Relaxed structures: amorphous Si81Mg19 oxynitride with 77% N

A learned potential made each cell by melting and quenching, and DFT then relaxed it at 0 K.

A cell of the glass, with its volume free (Mg8N42O13Si34), relaxed in r2SCAN+rVV10:
97
Lattice="10.3036 0 0 0 10.3036 0 0 0 10.3036" pbc="T T T"
Si 1.137 6.005 0.264
N 10.26 2.231 0.389
Si 3.534 4.099 0.374
O 7.798 3.301 0.474
N 5.88 6.571 0.489
Si 6.553 8.152 0.508
N 2.976 2.517 0.921
N 7.81 0.652 1.023
Si 1.374 3.148 0.974
Si 8.858 9.531 0.986
Si 6.11 0.603 1.15
N 8.062 8.089 1.229
N 2.637 9.713 1.16
Si 8.664 2.155 1.261
Mg 8.412 6.078 1.328
N 5.521 9.308 1.354
N 4.268 4.791 1.712
O 1.298 6.794 1.679
N 10.106 10.108 1.953
Si 5.02 6.217 2.104
Si 3.965 9.186 2.133
Si 1.452 9.934 2.326
Mg 4.292 2.915 2.438
N 0.857 3.974 2.406
O 5.738 1.539 2.479
N 3.807 7.502 2.519
N 9.045 2.274 2.944
Si 2.163 7.233 3.042
N 8.561 5.068 3.131
Si 9.999 0.9 3.338
N 1.433 1.055 3.339
N 6.139 6.365 3.345
Si 9.669 3.845 3.351
N 1.562 8.739 3.603
N 3.978 0.027 3.664
Si 1.688 4.436 3.827
O 3.259 3.834 3.922
Si 5.511 0.775 3.981
Si 7.423 5.708 4.189
N 1.879 6.074 4.284
N 6.719 10.013 4.428
Mg 6.116 8.056 4.472
Si 2.598 0.719 4.569
N 9.62 10.231 4.686
N 0.32 3.96 4.791
N 5.319 2.193 5.004
O 8.015 7.06 5.09
Si 0.749 9.297 5.096
Si 3.969 3.249 5.299
Si 8.069 0.018 5.425
O 2.785 2.12 5.45
O 6.96 4.808 5.519
N 0.233 7.853 5.8
Si 1.385 6.598 5.885
N 7.903 1.613 5.998
N 1.875 10.293 5.959
O 5.358 7.367 6.102
Si 8.914 7.723 6.287
Si 6.222 1.701 6.443
Si 0.074 4.03 6.468
N 4.121 4.505 6.476
N 2.778 7.137 6.64
Si 4.283 6.286 6.655
N 8.217 9.23 6.775
N 0.447 2.417 6.963
N 0.636 5.515 7.049
Si 7.15 4.403 7.075
O 5.691 0.386 7.153
Si 9.03 2.153 7.154
Si 1.872 1.37 7.269
N 8.789 3.917 7.251
N 6.134 3.038 7.532
Mg 5.263 8.918 7.706
N 3.311 2.15 7.926
Si 4.388 3.411 7.91
N 8.978 7.262 7.952
O 6.774 5.457 8.29
Si 2.949 7.495 8.321
N 4.428 6.637 8.378
Si 10.297 6.366 8.483
Si 8.398 8.825 8.478
N 8.697 1.593 8.673
O 3.396 9.007 8.698
N 1.322 0.637 8.751
N 1.474 7.134 9.201
O 6.834 8.7 9.179
Mg 6.814 2.161 9.326
Si 5.492 5.73 9.321
Si 10.107 0.961 9.375
Mg 9.245 3.757 9.446
N 4.679 4.203 9.409
Mg 1.563 9.184 9.721
N 9.515 9.553 9.661
Mg 3.349 1.059 9.766
N 9.834 5.657 10.008
O 5.365 1.248 10.186
N 1.923 4.551 10.295

A cell of the glass, with its volume free (Mg8N46O13Si37), relaxed in r2SCAN+rVV10:
104
Lattice="10.6006 0 0 0 10.6006 0 0 0 10.6006" pbc="T T T"
N 6.243 4.561 0.123
N 1.7 7.484 0.225
Si 1.88 9.105 0.512
O 10.144 0.891 0.567
N 3.472 4.327 0.573
Si 9.78 9.899 0.862
Si 0.803 6.326 1.115
Si 7.298 0.599 1.171
Si 0.649 1.924 1.237
Si 4.481 0.116 1.42
N 10.358 3.342 1.378
N 7.579 2.285 1.54
Si 6.733 3.79 1.508
O 9.786 6.596 1.532
N 0.566 9.312 1.63
N 3.063 9.808 1.579
N 8.432 10.011 1.834
O 4.128 1.583 2.035
N 6.036 10.309 2.049
N 8.056 4.67 2.094
Si 3.199 5.079 2.11
Si 8.945 3.158 2.303
Si 8.397 6.27 2.447
N 4.137 6.526 2.41
O 5.496 3.811 2.5
N 1.637 6.015 2.57
N 7.101 7.459 2.557
O 1.226 1.068 2.673
Si 1.753 9.996 2.687
Si 7.266 9.244 2.889
Si 4.37 2.803 3.041
N 3.071 3.839 3.284
Si 5.551 6.959 3.34
Si 2.772 7.118 3.417
N 9.229 2.603 3.826
N 2.302 8.784 3.813
O 8.817 6.078 4.108
N 5.002 8.309 4.243
Mg 0.605 2.141 4.386
O 4.875 2.348 4.462
Mg 0.259 5.544 4.542
N 5.943 5.763 4.579
N 7.81 9.312 4.604
N 3.02 6.176 4.842
Si 2.673 4.42 4.914
Si 3.687 9.085 4.948
Si 8.359 2.339 5.218
N 1.138 3.906 5.257
Si 7.511 5.502 5.271
Mg 9.099 7.847 5.313
N 6.989 1.232 5.535
N 4.266 0.027 5.561
Si 5.31 1.369 5.615
Si 4.505 5.88 5.743
N 1.501 0.946 5.828
N 8.027 3.948 5.941
Mg 6.305 8.186 5.867
Si 8.052 10.508 5.86
N 9.366 1.076 5.95
N 0.198 7.03 5.96
N 3.927 4.287 6.122
N 7.727 6.744 6.389
N 2.658 9.006 6.374
Si 2.809 0.153 6.528
Si 0.157 0.564 6.796
Si 1.25 8.176 6.797
N 4.902 7.023 6.864
O 5.068 2.059 7.114
Mg 1.043 3.331 7.199
N 0.048 9.456 7.204
N 7.913 9.831 7.467
Si 4.094 3.425 7.581
Si 8.608 4.048 7.587
Si 10.511 6.324 7.568
N 10.198 4.64 7.836
N 3.075 0.771 8.104
Si 7.725 6.752 8.098
N 1.454 6.969 8.071
Mg 6.688 0.934 8.334
N 0.252 1.458 8.283
Si 9.309 9.065 8.261
N 9.3 7.349 8.424
N 2.626 3.558 8.468
Si 4.897 7.399 8.46
N 7.929 2.74 8.603
N 7.812 5.167 8.625
N 5.186 4.049 8.677
O 4.425 8.945 8.726
O 6.49 7.439 8.922
Si 1.656 1.061 9.155
Si 6.789 3.966 9.194
Si 3.628 10.223 9.237
Mg 9.131 1.266 9.455
N 3.941 6.392 9.507
Si 2.182 6.511 9.512
N 1.973 10.025 9.736
O 9.531 9.568 9.847
Mg 9.833 4.488 10.041
Si 2.231 3.721 10.108
Si 4.668 4.922 10.089
O 7.334 0.572 10.154
N 1.159 5.186 10.316
O 4.59 0.316 10.372
N 1.76 2.13 10.558

A cell of the glass, with its volume free (Mg8N42O13Si34), relaxed in r2SCAN+rVV10:
97
Lattice="10.3428 0 0 0 10.3428 0 0 0 10.3428" pbc="T T T"
O 4.965 2.595 0.252
Si 1.448 3.008 0.443
N 8.708 5.421 0.649
O 7.796 7.911 0.619
Si 0.048 5.547 0.669
N 5.719 6.283 0.761
N 8.08 0.025 0.851
Mg 6.136 9.185 1.067
N 0.129 8.783 1.247
Si 7.19 5.495 1.414
Mg 0.792 0.382 1.534
Si 8.785 8.836 1.493
Si 4.89 3.42 1.679
N 3.716 4.806 1.714
N 3.367 7.934 1.725
N 6.537 3.95 1.905
Si 4.414 6.377 1.917
N 1.953 2.913 2.018
O 2.658 0.19 2.3
N 0.827 5.604 2.251
Si 8.314 0.637 2.506
Si 2.219 4.562 2.577
Mg 1.246 7.587 2.622
O 9.791 1.252 2.668
N 5.291 9.869 2.809
N 4.465 2.232 2.906
O 7.426 6.173 2.944
Si 3.729 9.304 2.887
Si 2.812 1.748 2.983
N 8.434 9.327 3.104
N 7.119 1.57 3.293
Si 7.293 3.309 3.31
Mg 9.51 5.507 3.488
Si 5.52 1.014 3.614
N 4.809 6.418 3.601
N 8.877 3.607 3.929
O 0.682 9.088 4.051
N 2.678 4.567 4.248
Si 6.341 5.858 4.216
Mg 10.317 2.19 4.31
N 1.987 1.761 4.403
O 2.111 7.037 4.528
Si 9.351 8.834 4.471
N 6.556 4.201 4.648
N 3.336 9.188 4.622
Si 3.481 6.043 4.731
N 9.465 7.163 4.674
Si 1.805 8.557 5.16
Si 2.316 3.168 5.256
N 5.27 0.828 5.402
Si 8.063 3.82 5.509
N 6.902 6.686 5.623
O 0.752 3.473 5.794
Si 4.374 9.733 5.878
N 8.976 9.678 5.918
Si 8.587 6.596 5.98
N 4.217 6.204 6.205
Mg 7.338 0.552 6.298
N 9.012 5.002 6.381
N 7.863 2.488 6.485
N 3.442 3.022 6.453
Si 5.604 6.994 6.688
Si 4.304 1.677 6.771
N 5.366 8.709 6.8
N 1.215 8.805 6.772
N 3.458 0.177 7.103
Si 0.219 4.417 7.056
Si 9.798 8.879 7.187
Mg 3.501 4.753 7.333
O 8.983 7.4 7.382
N 1.528 5.361 7.562
O 1.022 0.916 7.741
Si 2.031 9.974 7.832
O 5.309 1.914 8.047
Si 8.29 2.781 8.087
N 9.936 3.353 8.23
N 6.089 6.971 8.429
Si 5.736 8.73 8.5
O 7.065 9.702 8.601
Si 0.092 1.788 8.743
N 8.791 1.305 8.757
N 4.745 4.544 8.847
N 9.652 9.207 8.934
Si 5.536 3.13 9.132
O 7.158 3.42 9.082
Si 1.767 5.847 9.146
Mg 8.307 6.843 9.306
Si 4.988 6.046 9.487
N 2.034 9.186 9.462
Si 8.347 10.253 9.473
N 3.316 6.68 9.551
N 0.487 6.804 9.838
Si 0.512 8.503 9.942
N 4.828 9.056 9.861
N 0.844 1.619 10.244
N 1.262 4.53 10.212
Si 3.367 8.31 10.182

A cell of the glass, with its volume free (Mg8N42O13Si34), relaxed in r2SCAN+rVV10:
97
Lattice="10.3017 0 0 0 10.3017 0 0 0 10.3017" pbc="T T T"
Mg 6.113 6.59 0.095
Si 0.123 1.092 0.206
N 3.345 3.462 0.299
Si 7.249 3.991 0.256
O 1.085 4.987 0.546
O 0.885 2.468 0.638
O 10.086 7.423 0.594
N 5.935 0.679 0.732
Si 4.174 4.91 0.699
O 3.463 0.064 0.758
N 8.782 1.071 0.83
Si 8.543 7.731 0.968
Si 2.323 9.263 1.057
N 5.846 4.432 1.236
N 0.888 10.226 1.324
O 8.387 3.619 1.428
O 5.308 7.679 1.504
Mg 1.386 6.305 1.834
N 3.409 5.614 2.072
Si 8.526 2.14 2.198
Si 5.418 1.108 2.329
Si 4.091 7.125 2.393
N 2.845 8.396 2.449
Mg 2.701 3.342 2.512
N 8.154 7.677 2.543
N 6.922 2.013 2.825
Si 5.922 3.488 2.761
N 4.518 2.509 2.9
Si 0.54 0.332 3.023
Mg 6.309 8.532 3.077
N 9.832 1.78 3.297
N 4.907 10.15 3.395
N 0.338 6.532 3.513
Si 9.463 7.7 3.673
N 9.906 9.42 3.723
O 5.071 6.974 3.812
Si 3.285 9.527 3.754
N 2.017 0.53 3.946
N 1.365 3.839 3.958
N 6.327 4.352 4.195
Si 0.048 2.876 4.549
Si 0.418 5.203 4.518
Mg 5.309 1.498 4.772
N 9.221 4.22 4.789
Si 5.48 5.734 4.798
N 3.122 8.512 5.05
O 7.336 10.151 5.021
Si 8.927 9.602 5.087
N 8.78 7.902 5.231
Si 7.62 4.509 5.412
O 4.108 5.274 5.576
Mg 2.686 6.676 5.593
Si 2.013 0.981 5.68
Mg 2.648 3.766 5.789
N 6.771 6.091 5.876
N 3.53 1.775 5.978
N 1.186 5.451 6.041
N 0.765 2.202 6.066
Si 7.899 7.255 6.501
N 9.146 0.088 6.595
Si 7.372 0.017 6.749
Si 3.159 8.877 6.669
N 6.212 1.378 6.888
O 4.493 9.773 6.888
N 1.716 9.986 6.856
N 7.512 3.811 6.983
Si 4.495 1.038 7.19
N 7.09 8.605 7.264
N 8.976 6.244 7.384
Si 0.316 5.621 7.468
N 3.445 7.402 7.462
Mg 4.806 5.634 7.583
Si 0.178 10.147 7.675
Si 0.565 2.659 7.812
Si 6.4 2.881 7.851
N 4.871 3.623 7.985
N 9.974 4.082 8.126
Si 8.392 4.799 8.148
N 2.05 3.262 8.487
N 1.23 6.459 8.621
O 10.146 8.885 8.672
N 0.175 1.196 8.755
N 4.113 1.238 8.836
O 7.483 0.119 8.875
Si 6.827 8.888 8.908
Si 3.692 2.903 8.964
Si 2.914 6.968 9.001
O 5.234 9.097 9.292
N 7.099 2.635 9.453
N 7.522 5.254 9.52
Si 0.617 7.739 9.497
N 4.2 5.996 9.639
Si 4.669 0.147 10.01
N 7.527 8.007 10.076
N 2.176 8.178 10.07
Si 7.369 1.136 10.17
Si 1.643 3.705 10.161

A cell of the glass, with its volume free (Mg8N44O12Si35), relaxed in r2SCAN+rVV10:
99
Lattice="10.3718 0 0 0 10.3718 0 0 0 10.3718" pbc="T T T"
O 1.912 0.001 0.07
N 8.377 3.888 0.32
Si 7.008 8.142 0.324
Si 6.166 0.086 0.406
Mg 3.496 5.756 0.362
N 9.998 6.303 0.505
Mg 3.747 9.297 0.526
Si 9.906 4.607 0.597
O 4.722 0.708 0.742
Si 7.805 2.465 0.971
N 6.946 6.622 0.974
N 2.387 2.472 1.076
Mg 4.437 2.573 1.065
O 4.086 7.481 1.107
N 9.812 9.937 1.204
Si 1.149 10.053 1.511
N 6.735 9.377 1.609
O 6.295 2.888 1.752
Mg 0.354 7.406 1.972
N 2.254 5.937 2.12
N 8.799 2.033 2.244
N 0.227 3.932 2.245
N 2.015 8.769 2.166
Si 3.054 7.407 2.357
Si 1.439 2.443 2.493
Si 9.411 0.527 2.618
Si 7.17 6.378 2.614
N 0.835 0.845 2.8
N 5.793 5.352 3.126
O 8.755 5.822 3.099
Si 6.159 3.687 3.245
Si 1.551 4.843 3.169
Si 9.24 3.291 3.346
Si 6.96 9.342 3.291
N 2.39 3.344 3.569
N 7.126 7.699 3.687
N 3.966 7.514 3.842
O 10.195 7.922 3.805
N 8.384 10.203 3.811
O 7.683 3.642 3.868
N 5.595 9.904 4.329
N 5.235 2.906 4.371
Si 4.8 6.054 4.42
Si 9.679 6.491 4.382
Si 4.116 9.104 4.394
N 0.844 5.66 4.529
Mg 0.923 9.425 4.557
N 10.073 2.881 4.674
Si 3.645 3.258 4.77
N 3.521 5.04 5.069
N 2.842 9.871 5.057
Si 7.272 7.405 5.386
Si 8.48 10.231 5.587
Mg 7.073 2.983 5.7
N 5.901 6.398 5.683
Si 2.051 5.66 5.762
N 8.68 6.483 5.754
Si 6.139 10.218 6.04
N 10.073 10.162 5.995
N 3.184 2.169 6.089
N 7.329 8.946 6.123
N 7.344 1.06 6.249
Si 10.101 3.341 6.243
Si 3.169 0.397 6.462
O 2.324 7.045 6.606
N 8.644 3.868 6.929
N 1.354 4.48 6.888
N 4.745 10.105 7.075
N 0.563 2.233 7.199
Si 2.111 2.876 7.209
Si 8.584 5.556 7.279
Si 5.715 5.986 7.334
Si 0.213 0.591 7.368
O 4.763 4.637 7.501
N 1.884 0.113 7.631
N 4.765 7.221 7.952
N 7.162 5.87 8.134
Si 3.068 7.118 8.119
N 9.921 6.165 8.221
Mg 7.815 1.873 8.27
Si 4.832 8.884 8.344
Si 0.966 5.237 8.519
O 5.938 2.549 8.551
N 9.601 0.579 8.74
N 3.016 2.901 8.699
Si 4.686 3.519 8.685
N 3.199 8.669 8.944
Si 1.769 9.527 9.005
N 2.377 5.955 9.064
O 0.6 8.436 9.261
Si 9.743 7.312 9.535
N 0.638 3.99 9.727
N 5.848 9.131 9.694
N 8.45 8.463 9.794
Si 1.932 2.995 9.986
Mg 6.903 5.109 10.022
Si 8.964 10.134 10.026
O 4.781 4.25 10.196
N 7.556 1.018 10.362
